Relaxed structures from a DFT study of these cases:
- a 2-atom Ti cluster on monolayer h-BN
- a single Ti adatom on monolayer h-BN
- a 3-atom Ti cluster on monolayer h-BN
- a 4-atom Ti cluster on monolayer h-BN
- a 5-atom Ti cluster on monolayer h-BN
- a 6-atom Ti cluster on monolayer h-BN

They can include metastable forms and reference structures, such as a clean host or a free molecule. Learned potentials proposed many of the starting structures, and made any amorphous part.

A slab (B25N25Ti2, net moment 6 μB), relaxed in rev-vdW-DF2:
52
Lattice="12.5465 0 0 6.2732 10.8656 0 0 0 18.5725" pbc="T T F"
B 0.001 -0.001 2.025
B 2.508 -0.001 2.024
N 1.255 0.724 2.011
N 3.763 0.725 2.018
N 11.292 0.725 2.021
B 1.255 2.173 1.99
B 3.757 2.176 1.982
B 6.25 2.186 2.012
B 8.807 2.186 2.027
B 11.299 2.177 1.988
N 2.506 2.898 1.975
N 5.004 2.906 1.956
N 10.053 2.907 1.968
N 12.55 2.899 1.978
B 12.548 4.347 1.973
B 15.054 4.347 1.969
B 5.012 4.351 1.982
B 7.527 4.357 2.045
B 10.044 4.35 1.99
N 3.761 5.073 1.975
N 6.272 5.071 2.019
N 8.783 5.071 2.024
N 11.294 5.073 1.98
N 13.801 5.071 1.966
B 3.764 6.519 1.991
B 6.273 6.521 2.025
B 8.783 6.521 2.028
B 11.292 6.519 1.994
B 13.801 6.517 1.973
N 5.019 7.244 2.012
N 7.528 7.244 2.038
N 10.037 7.244 2.015
N 12.546 7.24 1.981
N 15.057 7.24 1.979
B 5.019 8.692 2.026
B 7.528 8.693 2.04
B 10.036 8.691 2.028
B 12.546 8.685 1.991
B 15.056 8.685 1.99
N 6.273 9.417 2.037
N 8.783 9.417 2.038
N 11.292 9.416 2.025
N 13.801 9.399 1.971
N 16.31 9.416 2.023
B 13.802 10.838 2.031
B 11.282 10.86 2.046
B 16.32 10.86 2.046
N 6.275 0.727 2.055
N 8.78 0.726 2.055
N 7.526 2.894 2.055
Ti 7.532 1.447 3.999
Ti 7.558 1.43 6.451

A slab (B25N25Ti3, net moment 4 μB), relaxed in r2SCAN+rVV10:
53
Lattice="12.4975 0 0 6.2488 10.8232 0 0 0 18.5" pbc="T T F"
B 7.496 4.33 1.944
N 6.249 5.051 1.927
N 8.737 5.055 1.931
B 3.755 6.5 1.947
B 6.25 6.495 1.92
N 5.002 7.218 1.918
N 7.497 7.217 1.928
B 5 8.659 1.926
B 7.499 8.658 1.941
N 6.249 9.378 1.931
N 16.247 9.38 1.938
N 1.249 0.717 1.982
N 3.748 0.721 2.01
N 6.247 0.721 2.003
N 8.746 0.72 1.992
N 11.245 0.709 1.952
B 11.251 2.148 2.001
B 3.749 2.162 2.023
B 6.247 2.162 1.991
B 8.74 2.16 2.019
N 4.998 2.886 1.989
N 7.496 2.886 1.985
B 2.52 4.336 2.028
B 5.007 4.328 1.956
B 9.983 4.344 2.019
N 3.762 5.055 1.959
B 8.745 6.497 1.954
N 9.995 7.216 2.002
N 12.495 7.215 2.036
N 15.004 7.223 1.972
B 9.997 8.658 1.99
B 12.495 8.655 2.005
B 14.997 8.664 1.963
N 8.748 9.38 1.966
N 11.246 9.38 2.003
N 13.746 9.38 1.983
B 6.248 10.817 1.952
B 8.749 10.82 1.986
B 11.246 10.821 2.005
B 13.744 10.821 1.991
B 16.244 10.818 1.959
B 1.243 2.153 2.056
N 2.497 2.888 2.068
N 9.994 2.885 2.072
N 12.485 2.867 2.086
N 11.226 5.047 2.132
B 11.241 6.495 2.086
B 13.755 6.512 2.06
N 13.787 5.071 2.151
B 12.519 4.337 2.36
Ti 11.383 3.758 4.141
Ti 13.641 4.64 4.444
Ti 12.095 5.298 5.914

A slab (B25N25Ti3, net moment 4 μB), relaxed in r2SCAN+rVV10:
53
Lattice="12.4975 0 0 6.2488 10.8232 0 0 0 18.5" pbc="T T F"
B 11.237 6.488 1.811
B 0.004 0.003 1.893
B 10.005 0.01 1.905
N 1.251 0.722 1.933
N 11.252 0.725 1.887
B 11.25 2.167 1.912
N 9.996 2.884 1.934
N 12.499 2.882 1.931
B 9.993 4.324 1.924
N 8.744 5.048 1.931
N 11.245 5.044 1.91
B 8.742 6.492 1.924
N 7.496 7.215 1.934
N 9.99 7.217 1.91
N 12.474 7.202 1.897
B 5.011 8.659 1.906
B 7.501 8.659 1.912
B 15.021 8.673 1.948
N 6.254 9.382 1.888
N 8.746 9.383 1.932
N 16.264 9.39 1.871
B 2.501 0.003 1.968
N 3.748 0.723 2.034
N 8.751 0.722 1.983
B 1.253 2.164 1.968
B 8.747 2.166 1.98
N 2.5 2.884 2.033
N 7.497 2.885 2.027
B 7.495 4.327 1.994
B 12.509 4.322 1.971
N 6.247 5.051 2.027
B 6.249 6.492 1.981
N 5.001 7.218 1.985
B 9.997 8.672 1.971
B 7.503 0.005 2.09
N 6.251 0.718 2.121
B 3.748 2.164 2.053
B 6.248 2.162 2.079
N 4.999 2.886 2.08
B 4.996 4.33 2.079
B 14.989 4.327 2.096
N 13.744 5.035 2.101
N 3.747 5.054 2.122
B 3.756 6.495 2.092
N 15.008 7.242 2.15
N 11.233 9.384 2.103
N 13.776 9.376 2.148
B 11.242 10.817 2.096
B 13.721 6.494 2.286
B 12.485 8.636 2.288
Ti 12.103 6.983 4.071
Ti 14.138 8.162 4.134
Ti 13.151 7.517 6.283

A slab (B25N25Ti3, net moment 2 μB), relaxed in r2SCAN+rVV10:
53
Lattice="12.4975 0 0 6.2488 10.8232 0 0 0 18.5" pbc="T T F"
B 9.998 0 1.92
N 8.749 0.721 1.93
N 11.247 0.721 1.93
B 8.752 2.165 1.943
B 11.244 2.165 1.943
N 9.998 2.886 1.922
B 9.998 4.332 1.895
N 8.752 5.053 1.896
N 11.243 5.053 1.896
B 8.751 6.495 1.879
B 11.245 6.495 1.879
N 7.503 7.218 1.896
N 9.998 7.215 1.857
N 12.493 7.218 1.896
B 5.001 8.661 1.943
B 7.501 8.657 1.895
B 9.998 8.656 1.879
B 12.495 8.657 1.895
B 14.995 8.661 1.943
N 6.249 9.38 1.922
N 8.748 9.375 1.897
N 11.248 9.375 1.897
N 13.747 9.38 1.922
N 16.247 9.381 1.93
B 6.248 10.82 1.943
B 13.748 10.82 1.943
N 1.247 0.715 2.003
N 6.251 0.714 2.003
B 6.262 2.157 2.028
B 13.734 2.157 2.028
N 7.506 2.888 2.003
N 12.49 2.888 2.003
B 7.502 4.343 2
B 12.494 4.342 2
B 6.262 6.49 2
B 13.734 6.49 2
B 16.247 6.509 2.028
N 5.004 7.221 2.003
N 14.992 7.221 2.003
B 8.758 10.814 2
B 11.238 10.814 2
N 3.749 0.692 2.117
N 6.274 5.066 2.117
N 13.722 5.066 2.117
N 2.472 2.871 2.204
N 5.026 2.871 2.203
N 3.749 5.082 2.203
B 3.749 2.14 2.416
B 5.02 4.341 2.415
B 14.976 4.341 2.415
Ti 2.548 2.915 4.348
Ti 4.951 2.915 4.347
Ti 3.75 4.996 4.346

A slab (B25N25Ti3, net moment 4 μB), relaxed in r2SCAN+rVV10:
53
Lattice="12.4975 0 0 6.2488 10.8232 0 0 0 18.5" pbc="T T F"
B 10.001 0.001 1.939
N 8.76 0.726 1.922
N 11.247 0.723 1.926
B 8.752 2.167 1.949
B 11.246 2.166 1.921
N 10 2.888 1.925
N 12.495 2.889 1.926
B 9.998 4.329 1.94
B 12.497 4.33 1.934
N 11.247 5.049 1.933
N 13.747 5.051 1.95
B 2.479 0.006 2.035
B 7.514 0.015 2.011
B 12.49 -0.001 1.958
N 1.237 0.726 1.969
B 13.741 2.172 1.957
N 2.492 2.894 1.983
N 5.001 2.885 2.034
N 7.502 2.886 1.998
B 5.001 4.326 2.006
B 7.499 4.328 1.988
B 14.997 4.335 1.972
N 8.748 5.05 1.961
N 3.751 5.05 1.987
N 6.25 5.05 2.001
B 3.752 6.491 1.992
B 6.25 6.492 2.002
B 8.748 6.491 1.982
B 11.248 6.488 1.954
B 13.75 6.49 1.965
N 5.001 7.215 1.999
N 7.5 7.215 2.006
N 9.999 7.211 1.981
N 12.5 7.203 1.954
N 15 7.214 1.993
B 12.494 8.642 2
B 5.001 8.656 1.987
B 7.498 8.656 2.022
B 15.006 8.654 2.016
N 6.25 9.38 1.987
N 16.25 9.38 1.979
N 6.271 0.717 2.123
B 3.741 2.183 2.061
B 6.256 2.164 2.08
B 10.004 8.647 2.058
N 8.751 9.382 2.073
N 11.26 9.361 2.089
N 13.751 9.379 2.069
N 3.71 0.742 2.151
B 4.978 0.009 2.355
Ti 12.367 10.25 4.13
Ti 3.862 0.318 4.45
Ti 5.42 1 5.898

A slab (B25N25Ti3, net moment 2 μB), relaxed in PBEsol:
53
Lattice="12.5185 0 0 6.2592 10.8413 0 0 0 18.5311" pbc="T T F"
B 10.015 0 1.912
N 8.764 0.722 1.924
N 11.266 0.722 1.924
B 8.766 2.168 1.94
B 11.263 2.168 1.94
N 10.015 2.891 1.919
B 10.015 4.338 1.897
N 8.767 5.062 1.902
N 11.263 5.062 1.902
B 8.765 6.506 1.885
B 11.264 6.506 1.885
N 7.515 7.23 1.902
N 10.015 7.228 1.863
N 12.514 7.23 1.902
B 5.009 8.676 1.94
B 7.513 8.672 1.898
B 10.015 8.67 1.885
B 12.517 8.672 1.898
B 15.02 8.676 1.94
N 6.259 9.396 1.92
N 8.763 9.391 1.902
N 11.267 9.391 1.903
N 13.77 9.396 1.92
N 16.274 9.396 1.924
B 6.258 10.838 1.94
B 13.772 10.838 1.94
N 1.249 0.715 2.005
N 6.262 0.715 2.005
B 6.274 2.16 2.036
B 13.756 2.16 2.035
N 7.519 2.892 2.005
N 12.511 2.892 2.004
B 7.515 4.349 2.007
B 12.515 4.349 2.007
B 6.272 6.502 2.007
B 13.758 6.502 2.007
B 16.274 6.521 2.035
N 5.012 7.234 2.005
N 15.017 7.234 2.005
B 8.772 10.832 2.007
B 11.258 10.832 2.007
N 3.756 0.693 2.131
N 6.285 5.074 2.131
N 13.745 5.074 2.131
N 2.478 2.876 2.208
N 5.033 2.876 2.208
N 3.756 5.089 2.208
B 3.756 2.144 2.424
B 5.028 4.348 2.424
B 15.002 4.348 2.424
Ti 2.556 2.922 4.322
Ti 4.955 2.921 4.322
Ti 3.756 5 4.322

A slab (B25N25Ti3, net moment 2 μB), relaxed in rev-vdW-DF2:
53
Lattice="12.5465 0 0 6.2732 10.8656 0 0 0 18.5725" pbc="T T F"
B 10.037 0 1.921
N 8.783 0.724 1.931
N 11.291 0.724 1.931
B 8.786 2.173 1.946
B 11.288 2.173 1.946
N 10.037 2.898 1.928
B 10.037 4.348 1.909
N 8.786 5.073 1.914
N 11.288 5.073 1.914
B 8.785 6.521 1.9
B 11.29 6.521 1.9
N 7.532 7.246 1.914
N 10.037 7.244 1.881
N 12.543 7.246 1.914
B 5.02 8.695 1.947
B 7.53 8.691 1.91
B 10.037 8.69 1.9
B 12.545 8.691 1.91
B 15.054 8.695 1.947
N 6.273 9.417 1.929
N 8.783 9.412 1.914
N 11.292 9.412 1.915
N 13.801 9.417 1.929
N 16.31 9.417 1.932
B 6.272 10.863 1.946
B 13.803 10.863 1.947
N 1.252 0.718 2.005
N 6.276 0.718 2.006
B 6.288 2.165 2.036
B 13.786 2.165 2.036
N 7.535 2.899 2.005
N 12.539 2.899 2.005
B 7.532 4.358 2.009
B 12.543 4.358 2.009
B 6.285 6.517 2.009
B 13.789 6.517 2.009
B 16.31 6.536 2.036
N 5.023 7.249 2.006
N 15.051 7.249 2.006
B 8.791 10.856 2.009
B 11.283 10.856 2.009
N 3.764 0.697 2.125
N 6.297 5.084 2.125
N 13.778 5.084 2.125
N 2.483 2.883 2.21
N 5.044 2.883 2.21
N 3.764 5.1 2.21
B 3.764 2.15 2.404
B 5.039 4.358 2.404
B 15.036 4.358 2.404
Ti 2.561 2.927 4.358
Ti 4.968 2.927 4.358
Ti 3.764 5.011 4.358

A slab (B25N25Ti3, net moment 4 μB), relaxed in PBEsol:
53
Lattice="12.5185 0 0 6.2592 10.8413 0 0 0 18.5311" pbc="T T F"
B 10.019 0.001 1.947
N 8.776 0.728 1.945
N 11.266 0.724 1.935
B 11.265 2.17 1.932
N 10.016 2.893 1.94
N 12.515 2.894 1.938
B 12.518 4.338 1.946
N 11.266 5.057 1.946
B 2.48 0.006 2.03
B 7.528 0.01 2.005
B 12.511 0 1.959
N 1.237 0.728 1.973
B 8.767 2.172 1.967
B 13.764 2.176 1.971
N 2.495 2.9 2.009
N 7.514 2.892 2.018
B 5.01 4.334 2.018
B 7.512 4.336 1.999
B 10.015 4.337 1.952
B 15.021 4.342 1.989
N 3.757 5.059 1.998
N 6.261 5.06 2.008
N 8.763 5.059 1.971
N 13.77 5.059 1.961
B 3.759 6.502 1.992
B 6.26 6.503 2
B 8.763 6.502 1.985
B 11.268 6.499 1.965
B 13.773 6.501 1.972
N 5.01 7.226 1.994
N 7.512 7.227 2.002
N 10.016 7.223 1.984
N 12.521 7.215 1.97
N 15.026 7.225 1.989
B 5.009 8.671 1.981
B 7.51 8.67 2.013
B 10.021 8.661 2.045
B 12.517 8.657 2.005
B 15.031 8.668 2.004
N 6.26 9.395 1.981
N 13.777 9.393 2.046
N 16.278 9.395 1.975
N 3.717 0.741 2.132
N 6.279 0.717 2.106
B 3.748 2.188 2.092
B 6.266 2.17 2.102
N 5.01 2.894 2.06
N 8.764 9.395 2.058
N 11.278 9.379 2.059
B 4.986 0.007 2.3
Ti 12.388 10.373 4.099
Ti 3.85 0.222 4.353
Ti 5.383 1.185 5.693

A slab (B25N25Ti3, net moment 2 μB), relaxed in rev-vdW-DF2:
53
Lattice="12.5465 0 0 6.2732 10.8656 0 0 0 18.5725" pbc="T T F"
B 10.04 0.001 1.941
B 12.543 0.001 1.948
N 11.292 0.725 1.927
B 11.292 2.175 1.909
N 10.041 2.9 1.91
N 12.543 2.9 1.919
B 10.04 4.348 1.898
B 12.544 4.348 1.905
N 8.787 5.073 1.911
N 11.292 5.071 1.882
N 13.797 5.073 1.924
B 6.275 6.522 1.95
B 8.784 6.518 1.907
B 11.292 6.516 1.898
B 13.799 6.518 1.914
N 5.019 7.244 1.939
N 7.528 7.244 1.929
N 10.037 7.239 1.909
N 12.546 7.239 1.912
N 15.055 7.244 1.934
B 5.019 8.693 1.925
B 7.527 8.69 1.947
B 15.057 8.69 1.945
N 6.273 9.417 1.934
N 16.311 9.417 1.931
N 1.248 0.726 2.008
N 8.789 0.726 1.994
B 8.786 2.186 2.001
B 13.798 2.185 2.017
B 7.54 4.343 2.007
B 15.043 4.344 2.022
B 5.018 4.363 2.04
N 3.759 5.077 2.017
N 6.278 5.076 2.007
B 16.308 6.522 1.955
B 10.046 8.684 2.003
B 12.538 8.683 2.003
N 8.78 9.41 2.002
N 13.803 9.41 1.996
B 8.769 10.858 2.036
B 13.815 10.857 2.023
N 2.484 2.912 2.14
N 7.552 2.911 2.118
N 11.292 9.389 2.119
N 3.738 0.708 2.213
N 6.299 0.709 2.199
N 5.019 2.927 2.21
B 3.744 2.184 2.417
B 6.294 2.184 2.399
B 11.293 10.842 2.401
Ti 6.235 0.751 4.346
Ti 3.829 0.749 4.362
Ti 5.031 2.836 4.355

A slab (B25N25Ti4, net moment 4 μB), relaxed in r2SCAN+rVV10:
54
Lattice="12.4975 0 0 6.2488 10.8232 0 0 0 18.5" pbc="T T F"
B 0 0 1.916
B 2.5 0 1.916
B 5 0.002 1.928
B 9.997 0.003 1.93
N 1.25 0.72 1.913
N 3.749 0.721 1.91
N 6.249 0.721 1.909
N 8.749 0.722 1.911
N 11.248 0.721 1.909
B 1.25 2.16 1.948
B 3.753 2.163 1.927
B 6.249 2.164 1.907
B 8.748 2.164 1.91
B 11.244 2.163 1.93
N 4.999 2.886 1.921
N 7.498 2.886 1.904
N 9.998 2.886 1.926
B 7.498 4.328 1.923
N 6.249 5.051 1.936
N 8.747 5.051 1.943
B 6.252 6.492 1.949
N 7.499 7.216 1.93
B 7.498 8.658 1.928
N 6.25 9.38 1.927
N 8.747 9.381 1.929
B 13.747 10.82 1.931
N 2.5 2.883 1.967
N 12.497 2.882 1.97
B 4.999 4.329 1.957
B 9.997 4.33 1.967
N 3.751 5.051 2.036
B 8.746 6.493 1.954
N 5.004 7.218 1.998
N 9.994 7.218 2.006
B 5.002 8.661 1.972
B 9.995 8.662 1.974
N 11.246 9.381 1.985
N 13.747 9.38 2.004
N 16.25 9.383 1.987
B 2.502 4.323 2.077
B 12.493 4.322 2.082
N 11.245 5.051 2.051
B 3.759 6.496 2.109
B 11.238 6.496 2.123
B 12.495 8.665 2.099
B 15.001 8.666 2.105
N 13.746 5.021 2.268
N 12.468 7.234 2.326
N 15.029 7.232 2.319
B 13.749 6.491 2.653
Ti 13.729 4.971 4.571
Ti 14.978 7.199 4.628
Ti 12.57 7.232 4.654
Ti 13.8 6.222 6.645

A slab (B25N25Ti4, net moment 2 μB), relaxed in r2SCAN+rVV10:
54
Lattice="12.4975 0 0 6.2488 10.8232 0 0 0 18.5" pbc="T T F"
B 2.499 0 1.904
B 4.998 0.001 1.886
N 3.749 0.722 1.884
N 6.248 0.722 1.901
B 3.749 2.166 1.903
B 6.244 2.163 1.913
N 4.999 2.887 1.887
B 4.992 4.328 1.882
N 3.753 5.053 1.888
N 6.244 5.053 1.906
B 3.749 6.495 1.881
B 6.242 6.498 1.885
N 5 7.215 1.859
N 7.495 7.219 1.904
N 15.002 7.218 1.902
B 4.998 8.658 1.877
B 7.496 8.665 1.88
B 9.997 8.663 1.914
B 12.5 8.66 1.936
B 14.999 8.657 1.896
N 6.249 9.375 1.883
N 8.748 9.38 1.889
N 11.247 9.381 1.903
N 13.747 9.38 1.914
N 16.247 9.375 1.896
B 13.747 10.821 1.933
N 1.251 0.716 1.964
N 8.746 0.715 2.011
B 1.258 2.16 2.003
N 2.506 2.888 1.966
N 7.492 2.889 1.982
B 7.481 4.329 2.014
B 14.998 4.341 1.993
B 8.74 6.509 2.013
B 13.76 6.489 2.016
N 9.992 7.22 1.984
N 12.502 7.221 2.018
B 16.257 10.814 2.007
B 18.737 10.816 1.986
N 11.249 0.69 2.124
B 8.742 2.158 2.062
N 13.775 5.066 2.136
B 11.25 6.503 2.068
N 12.523 2.872 2.188
N 8.713 5.071 2.228
N 9.973 2.862 2.265
N 11.256 5.084 2.272
B 11.26 2.139 2.429
B 12.525 4.331 2.437
B 9.991 4.333 2.53
Ti 10.085 2.819 4.436
Ti 12.473 2.892 4.359
Ti 11.345 4.999 4.444
Ti 8.726 5.045 4.456

A slab (B25N25Ti4, net moment 2 μB), relaxed in r2SCAN+rVV10:
54
Lattice="12.4975 0 0 6.2488 10.8232 0 0 0 18.5" pbc="T T F"
B 2.499 0 1.928
N 1.25 0.721 1.934
N 3.749 0.721 1.938
B 1.253 2.165 1.947
N 2.499 2.887 1.931
B 14.997 4.332 1.905
N 3.745 5.053 1.906
N 13.752 5.053 1.903
B 13.75 6.495 1.889
B 16.244 6.495 1.89
N 4.995 7.218 1.905
N 12.502 7.218 1.905
N 14.997 7.215 1.868
B 4.997 8.657 1.903
B 7.496 8.662 1.949
B 12.5 8.657 1.906
B 14.997 8.655 1.888
N 6.249 9.38 1.929
N 8.748 9.381 1.937
N 11.248 9.38 1.933
N 13.747 9.375 1.904
N 16.247 9.375 1.901
B 6.25 10.82 1.946
N 6.246 0.715 2.004
N 11.25 0.715 1.993
B 3.745 2.165 1.951
B 6.236 2.158 2.014
B 11.259 2.158 2.003
N 4.992 2.887 2.005
N 12.504 2.888 1.995
B 4.995 4.343 2.005
B 12.502 4.342 1.996
B 6.236 6.49 2.003
B 8.748 6.508 2.011
B 11.261 6.491 1.999
N 7.494 7.221 2.001
N 10.002 7.221 2.003
B 10 8.662 1.951
B 11.246 10.82 1.952
B 13.757 10.813 1.999
B 16.238 10.813 1.994
N 8.748 0.694 2.104
N 6.225 5.065 2.118
N 11.272 5.065 2.105
N 7.472 2.87 2.191
N 10.024 2.871 2.178
N 8.749 5.082 2.19
B 8.75 2.142 2.389
B 7.479 4.34 2.41
B 10.018 4.34 2.39
Ti 7.499 2.878 4.348
Ti 9.998 2.887 4.348
Ti 8.757 5.057 4.347
Ti 8.94 3.501 6.562

A slab (B25N25Ti4, net moment 2 μB), relaxed in PBEsol:
54
Lattice="12.5185 0 0 6.2592 10.8413 0 0 0 18.5311" pbc="T T F"
B 2.503 0 1.914
B 5.006 0 1.88
N 3.755 0.723 1.888
N 6.258 0.722 1.893
B 3.755 2.169 1.915
B 6.253 2.166 1.914
N 5.006 2.891 1.901
B 5.001 4.335 1.905
N 3.759 5.062 1.909
N 6.253 5.061 1.94
B 3.756 6.506 1.899
B 6.253 6.508 1.918
N 5.008 7.227 1.885
N 7.506 7.232 1.94
N 15.027 7.23 1.908
B 5.007 8.672 1.897
B 7.509 8.679 1.905
B 10.014 8.68 1.915
B 12.521 8.675 1.924
B 15.024 8.672 1.897
N 6.259 9.391 1.907
N 8.762 9.397 1.9
N 11.267 9.397 1.894
N 13.771 9.396 1.904
N 16.275 9.39 1.906
B 13.77 10.838 1.922
N 1.253 0.716 1.982
N 8.76 0.715 2
B 1.262 2.162 2.019
B 8.753 2.16 2.05
N 2.51 2.893 1.984
N 7.502 2.891 1.982
B 7.492 4.332 2.038
B 15.024 4.348 2.007
B 8.757 6.523 2.038
B 13.783 6.501 2.012
N 10.011 7.236 1.985
N 12.524 7.234 2.003
B 16.283 10.832 2.009
B 18.769 10.834 2.003
N 11.267 0.691 2.133
N 13.798 5.075 2.138
B 11.269 6.517 2.053
N 9.992 2.867 2.229
N 12.541 2.878 2.178
N 8.732 5.077 2.212
N 11.276 5.091 2.232
B 11.274 2.145 2.407
B 12.542 4.341 2.41
B 10.011 4.338 2.488
Ti 12.465 2.918 4.32
Ti 10.077 2.856 4.38
Ti 8.788 5.04 4.394
Ti 11.325 5.017 4.384

A slab (B25N25Ti4, net moment 2 μB), relaxed in rev-vdW-DF2:
54
Lattice="12.5465 0 0 6.2732 10.8656 0 0 0 18.5725" pbc="T T F"
B 2.509 0 1.917
B 5.018 0.001 1.894
N 3.764 0.725 1.896
N 6.272 0.724 1.908
B 3.764 2.174 1.917
B 6.268 2.171 1.923
N 5.018 2.898 1.905
B 5.013 4.345 1.904
N 3.768 5.073 1.91
N 6.268 5.072 1.931
B 3.765 6.52 1.905
B 6.268 6.523 1.913
N 5.02 7.243 1.889
N 7.524 7.248 1.932
N 15.061 7.246 1.919
B 5.018 8.691 1.904
B 7.526 8.698 1.905
B 10.037 8.698 1.924
B 12.549 8.694 1.938
B 15.057 8.691 1.911
N 6.273 9.412 1.91
N 8.782 9.417 1.905
N 11.292 9.418 1.909
N 13.802 9.417 1.921
N 16.311 9.412 1.918
B 13.801 10.863 1.937
N 1.256 0.719 1.975
N 8.78 0.717 2.009
B 1.265 2.167 2.011
N 2.515 2.899 1.976
N 7.52 2.898 1.989
B 7.51 4.344 2.032
B 15.058 4.357 2.002
B 8.776 6.536 2.033
B 13.813 6.516 2.017
N 12.551 7.25 2.011
N 10.033 7.25 1.991
B 16.32 10.857 2.016
B 18.811 10.858 2.001
N 11.293 0.695 2.131
B 8.774 2.165 2.06
N 13.827 5.085 2.133
B 11.294 6.531 2.062
N 10.014 2.875 2.248
N 12.569 2.885 2.178
N 8.75 5.089 2.221
N 11.3 5.102 2.25
B 11.301 2.151 2.4
B 12.57 4.349 2.402
B 10.031 4.35 2.495
Ti 10.113 2.856 4.425
Ti 12.508 2.918 4.354
Ti 11.364 5.024 4.427
Ti 8.805 5.056 4.445

A slab (B25N25Ti4, net moment 2 μB), relaxed in PBEsol:
54
Lattice="12.5185 0 0 6.2592 10.8413 0 0 0 18.5311" pbc="T T F"
B 2.503 -0.001 1.919
N 1.252 0.722 1.928
N 3.755 0.722 1.93
B 1.255 2.169 1.948
B 3.751 2.168 1.947
N 2.504 2.892 1.933
B 15.022 4.34 1.912
N 3.751 5.062 1.913
N 13.775 5.062 1.918
B 13.773 6.507 1.903
B 16.271 6.507 1.898
N 5.003 7.23 1.91
N 12.522 7.23 1.919
N 15.022 7.228 1.88
B 7.509 8.676 1.945
B 10.017 8.676 1.949
B 12.521 8.671 1.912
B 15.022 8.67 1.897
B 17.524 8.672 1.906
N 6.259 9.396 1.927
N 8.763 9.396 1.929
N 11.267 9.396 1.933
N 13.77 9.391 1.912
N 16.274 9.39 1.909
B 6.261 10.838 1.943
B 11.264 10.838 1.947
N 6.257 0.717 2.001
N 11.269 0.716 1.997
B 6.245 2.16 2.009
B 11.28 2.162 2.013
N 5 2.892 2.001
N 12.526 2.893 2.007
B 5.003 4.35 2.007
B 12.522 4.35 2.017
B 6.247 6.503 2.005
B 8.763 6.518 2.01
B 11.279 6.501 2.018
N 7.507 7.233 1.998
N 10.019 7.233 2.007
B 13.78 10.831 2.005
B 16.266 10.831 2.003
N 8.764 0.695 2.119
N 6.235 5.074 2.121
N 11.291 5.074 2.14
N 7.487 2.877 2.177
N 10.041 2.876 2.177
N 8.763 5.089 2.18
B 8.765 2.148 2.39
B 7.494 4.348 2.393
B 10.031 4.345 2.412
Ti 7.502 2.881 4.303
Ti 9.999 2.875 4.324
Ti 8.743 5.051 4.324
Ti 8.951 3.72 6.432

A slab (B25N25Ti4, net moment 2 μB), relaxed in rev-vdW-DF2:
54
Lattice="12.5465 0 0 6.2732 10.8656 0 0 0 18.5725" pbc="T T F"
B 2.509 -0.001 1.929
N 1.255 0.724 1.938
N 3.763 0.724 1.938
N 2.509 2.898 1.942
B 15.055 4.349 1.924
N 3.76 5.073 1.925
N 13.806 5.073 1.931
B 13.804 6.521 1.919
B 16.308 6.521 1.913
N 5.014 7.247 1.921
N 12.551 7.246 1.93
N 15.056 7.244 1.9
B 7.526 8.695 1.949
B 12.548 8.691 1.924
B 15.056 8.689 1.914
B 17.563 8.692 1.918
N 6.273 9.417 1.936
N 8.783 9.417 1.936
N 11.292 9.417 1.941
N 13.802 9.412 1.926
N 16.31 9.412 1.923
N 6.271 0.719 2.003
N 11.294 0.718 2.001
B 1.258 2.173 1.957
B 3.759 2.172 1.954
B 6.259 2.165 2.014
B 11.305 2.167 2.015
N 5.012 2.898 2.002
N 12.554 2.899 2.009
B 5.015 4.359 2.005
B 12.55 4.359 2.018
B 6.261 6.517 2.002
B 8.783 6.532 2.005
B 11.305 6.516 2.017
N 7.524 7.249 1.995
N 10.041 7.248 2.004
B 10.039 8.694 1.954
B 6.274 10.862 1.952
B 11.29 10.862 1.954
B 13.81 10.855 2.008
B 16.303 10.856 2.006
N 8.783 0.697 2.113
N 6.25 5.084 2.107
N 11.316 5.085 2.129
N 7.504 2.883 2.183
N 10.063 2.882 2.181
N 8.782 5.099 2.176
B 8.785 2.152 2.378
B 7.511 4.359 2.373
B 10.054 4.356 2.397
Ti 7.521 2.897 4.339
Ti 10.024 2.89 4.356
Ti 8.765 5.07 4.351
Ti 8.98 3.741 6.485

A slab (B25N25Ti5), relaxed in r2SCAN+rVV10:
55
Lattice="12.4975 0 0 6.2488 10.8232 0 0 0 18.5" pbc="T T F"
N 12.499 7.216 1.835
B 12.498 8.655 1.815
B 14.995 8.657 1.827
N 6.249 9.38 1.845
N 8.748 9.38 1.839
N 11.246 9.374 1.824
N 13.747 9.375 1.812
N 16.247 9.378 1.843
N 1.25 0.722 1.889
N 3.747 0.716 1.921
N 11.251 0.716 1.903
N 13.747 5.056 1.915
B 11.258 6.492 1.938
B 13.747 6.497 1.867
N 7.498 7.222 1.928
N 10.001 7.218 1.931
N 14.995 7.218 1.856
B 7.499 8.661 1.856
B 10 8.657 1.85
B 17.495 8.658 1.873
B 6.252 10.819 1.866
B 8.748 10.82 1.871
B 11.256 10.812 1.912
B 13.738 10.812 1.923
B 16.244 10.816 1.896
N 6.245 0.692 2.024
N 8.751 0.708 1.968
B 1.251 2.164 1.962
B 3.736 2.158 1.98
B 11.265 2.152 2.002
N 2.494 2.888 2.001
N 12.502 2.887 2.022
B 12.5 4.345 1.995
B 14.995 4.345 2.006
B 6.248 6.508 2.039
B 8.749 6.509 2.025
B 16.235 6.493 1.977
N 4.995 7.22 1.965
B 8.75 2.144 2.147
N 3.725 5.069 2.116
N 11.269 5.066 2.069
N 4.97 2.878 2.157
N 7.508 2.857 2.233
N 10.024 2.87 2.194
B 6.236 2.132 2.344
N 6.241 5.09 2.291
N 8.759 5.09 2.288
B 4.974 4.341 2.405
B 10.026 4.354 2.408
B 7.501 4.33 2.542
Ti 4.956 2.884 4.302
Ti 7.448 2.739 4.417
Ti 10.108 2.996 4.377
Ti 8.829 4.953 4.441
Ti 6.177 4.949 4.456
